Relaxed structures: ScAgGa

The outermost plane of Ag on both faces of a (100) film of ScAgGa was replaced by Mg, Pd or Au. The film has 24 atoms in its cell. They relaxed, at the in-plane lattice that an earlier step gave it.

A (100) film of ScAgGa, about 9 Å thick ({11-20} on the underlying hexagonal axes), relaxed in PBEsol:
24
Lattice="6.2356 0 0 0 7.7314 0 0 0 19.6821" pbc="T T F"
Ga 3.118 1.328 6.379
Ag 0 1.362 6.392
Ag 0 6.369 6.392
Ga 3.118 6.403 6.379
Sc 1.618 3.866 6.639
Sc 4.617 3.866 6.639
Sc 1.565 0 8.616
Sc 4.671 0 8.616
Ga 0 2.602 8.692
Ga 0 5.129 8.692
Ag 3.118 2.515 8.79
Ag 3.118 5.217 8.79
Ag 0 1.351 10.892
Ag 0 6.38 10.892
Ga 3.118 1.263 10.99
Ga 3.118 6.468 10.99
Sc 1.553 3.866 11.067
Sc 4.683 3.866 11.067
Sc 1.499 0 13.043
Sc 4.736 0 13.043
Ga 0 2.538 13.303
Ag 3.118 2.503 13.29
Ga 0 5.194 13.303
Ag 3.118 5.228 13.29

A (100) film of ScAgGa, about 9 Å thick ({11-20} on the underlying hexagonal axes), relaxed in r2SCAN:
24
Lattice="6.2356 0 0 0 7.7314 0 0 0 19.6821" pbc="T T F"
Ga 3.118 1.323 6.33
Ag 0 1.37 6.331
Ag 0 6.361 6.331
Ga 3.118 6.408 6.33
Sc 1.617 3.866 6.595
Sc 4.619 3.866 6.595
Sc 1.564 0 8.592
Sc 4.672 0 8.592
Ga 0 2.607 8.682
Ga 0 5.124 8.682
Ag 3.118 2.508 8.777
Ag 3.118 5.223 8.777
Ag 0 1.357 10.905
Ag 0 6.374 10.905
Ga 3.118 1.259 11
Ga 3.118 6.473 11
Sc 1.554 3.866 11.091
Sc 4.682 3.866 11.091
Sc 1.501 0 13.087
Sc 4.735 0 13.087
Ga 0 2.543 13.352
Ag 3.118 2.495 13.351
Ga 0 5.189 13.352
Ag 3.118 5.236 13.351

A (100) film of ScAgGa, about 9 Å thick ({11-20} on the underlying hexagonal axes), with Mg for the outermost Ag, relaxed in PBEsol:
24
Lattice="6.2356 0 0 0 7.7314 0 0 0 19.9249" pbc="T T F"
Mg 0 1.412 6.231
Mg 0 6.319 6.231
Ga 3.118 1.328 6.51
Ga 3.118 6.404 6.51
Sc 1.642 3.866 6.806
Sc 4.594 3.866 6.806
Sc 1.563 0 8.772
Sc 4.673 0 8.772
Ga 0 2.572 8.775
Ga 0 5.159 8.775
Ag 3.118 2.507 8.916
Ag 3.118 5.224 8.916
Ag 0 1.358 11.009
Ag 0 6.373 11.009
Ga 3.118 1.294 11.15
Sc 1.555 3.866 11.152
Sc 4.68 3.866 11.152
Ga 3.118 6.438 11.15
Sc 1.476 0 13.119
Sc 4.76 0 13.119
Ga 0 2.538 13.415
Ga 0 5.193 13.415
Mg 3.118 2.453 13.694
Mg 3.118 5.278 13.694

A (100) film of ScAgGa, about 9 Å thick ({11-20} on the underlying hexagonal axes), with Mg for the outermost Ag, relaxed in r2SCAN:
24
Lattice="6.2356 0 0 0 7.7314 0 0 0 19.9249" pbc="T T F"
Mg 0 1.412 6.211
Mg 0 6.319 6.211
Ga 3.118 1.327 6.47
Ga 3.118 6.404 6.47
Sc 1.641 3.866 6.763
Sc 4.595 3.866 6.763
Sc 1.558 0 8.742
Sc 4.677 0 8.742
Ga 0 2.578 8.766
Ga 0 5.154 8.766
Ag 3.118 2.503 8.908
Ag 3.118 5.229 8.908
Ag 0 1.363 11.017
Ag 0 6.368 11.017
Ga 3.118 1.288 11.159
Sc 1.56 3.866 11.183
Sc 4.676 3.866 11.183
Ga 3.118 6.443 11.159
Sc 1.477 0 13.162
Sc 4.758 0 13.162
Ga 0 2.539 13.455
Ga 0 5.193 13.455
Mg 3.118 2.453 13.714
Mg 3.118 5.278 13.714

A (100) film of ScAgGa, about 9 Å thick ({11-20} on the underlying hexagonal axes), with Pd for the outermost Ag, relaxed in PBEsol:
24
Lattice="6.2356 0 0 0 7.7314 0 0 0 19.9249" pbc="T T F"
Ga 3.118 1.337 6.501
Ga 3.118 6.394 6.501
Pd 0 1.394 6.705
Pd 0 6.338 6.705
Sc 1.586 3.866 6.785
Sc 4.649 3.866 6.785
Sc 1.541 0 8.637
Sc 4.695 0 8.637
Ag 3.118 2.521 8.915
Ga 0 2.611 8.853
Ga 0 5.12 8.853
Ag 3.118 5.211 8.915
Ag 0 1.345 11.01
Ag 0 6.386 11.01
Ga 3.118 1.255 11.071
Ga 3.118 6.477 11.071
Sc 1.577 3.866 11.288
Sc 4.659 3.866 11.288
Sc 1.532 0 13.14
Sc 4.704 0 13.14
Pd 3.118 2.472 13.22
Pd 3.118 5.259 13.22
Ga 0 2.529 13.423
Ga 0 5.203 13.423

A (100) film of ScAgGa, about 9 Å thick ({11-20} on the underlying hexagonal axes), with Pd for the outermost Ag, relaxed in r2SCAN:
24
Lattice="6.2356 0 0 0 7.7314 0 0 0 19.9249" pbc="T T F"
Ga 3.118 1.338 6.458
Ga 3.118 6.394 6.458
Pd 0 1.407 6.659
Sc 1.593 3.866 6.74
Sc 4.643 3.866 6.74
Pd 0 6.325 6.659
Sc 1.543 0 8.613
Sc 4.693 0 8.613
Ga 0 2.614 8.832
Ga 0 5.117 8.832
Ag 3.118 2.513 8.914
Ag 3.118 5.218 8.914
Ag 0 1.352 11.011
Ag 0 6.379 11.011
Ga 3.118 1.252 11.093
Ga 3.118 6.48 11.093
Sc 1.575 3.866 11.312
Sc 4.661 3.866 11.312
Sc 1.525 0 13.185
Sc 4.711 0 13.185
Pd 3.118 2.459 13.266
Pd 3.118 5.272 13.266
Ga 0 2.528 13.467
Ga 0 5.204 13.467

A (100) film of ScAgGa, about 9 Å thick ({11-20} on the underlying hexagonal axes), with Au for the outermost Ag, relaxed in PBEsol:
24
Lattice="6.2356 0 0 0 7.7314 0 0 0 19.9249" pbc="T T F"
Ga 3.118 1.354 6.47
Ga 3.118 6.377 6.47
Au 0 1.396 6.612
Au 0 6.335 6.612
Sc 1.585 3.866 6.734
Sc 4.651 3.866 6.734
Sc 1.56 0 8.653
Sc 4.675 0 8.653
Ag 3.118 2.525 8.897
Ga 0 2.629 8.881
Ga 0 5.102 8.881
Ag 3.118 5.206 8.897
Ga 3.118 1.237 11.044
Ag 0 1.341 11.028
Ag 0 6.391 11.028
Ga 3.118 6.495 11.044
Sc 1.558 3.866 11.272
Sc 4.678 3.866 11.272
Sc 1.533 0 13.191
Sc 4.703 0 13.191
Au 3.118 2.47 13.313
Au 3.118 5.262 13.313
Ga 0 2.512 13.455
Ga 0 5.22 13.455

A (100) film of ScAgGa, about 9 Å thick ({11-20} on the underlying hexagonal axes), with Au for the outermost Ag, relaxed in r2SCAN:
24
Lattice="6.2356 0 0 0 7.7314 0 0 0 19.9249" pbc="T T F"
Ga 3.118 1.355 6.421
Ga 3.118 6.376 6.421
Au 0 1.413 6.57
Au 0 6.318 6.57
Sc 1.583 3.866 6.684
Sc 4.652 3.866 6.684
Sc 1.561 0 8.617
Sc 4.675 0 8.617
Ag 3.118 2.52 8.886
Ga 0 2.637 8.878
Ga 0 5.095 8.878
Ag 3.118 5.212 8.886
Ga 3.118 1.229 11.047
Ag 0 1.346 11.039
Ag 0 6.385 11.039
Ga 3.118 6.502 11.047
Sc 1.557 3.866 11.308
Sc 4.678 3.866 11.308
Sc 1.535 0 13.241
Sc 4.701 0 13.241
Au 3.118 2.452 13.355
Au 3.118 5.279 13.355
Ga 0 2.511 13.504
Ga 0 5.221 13.504
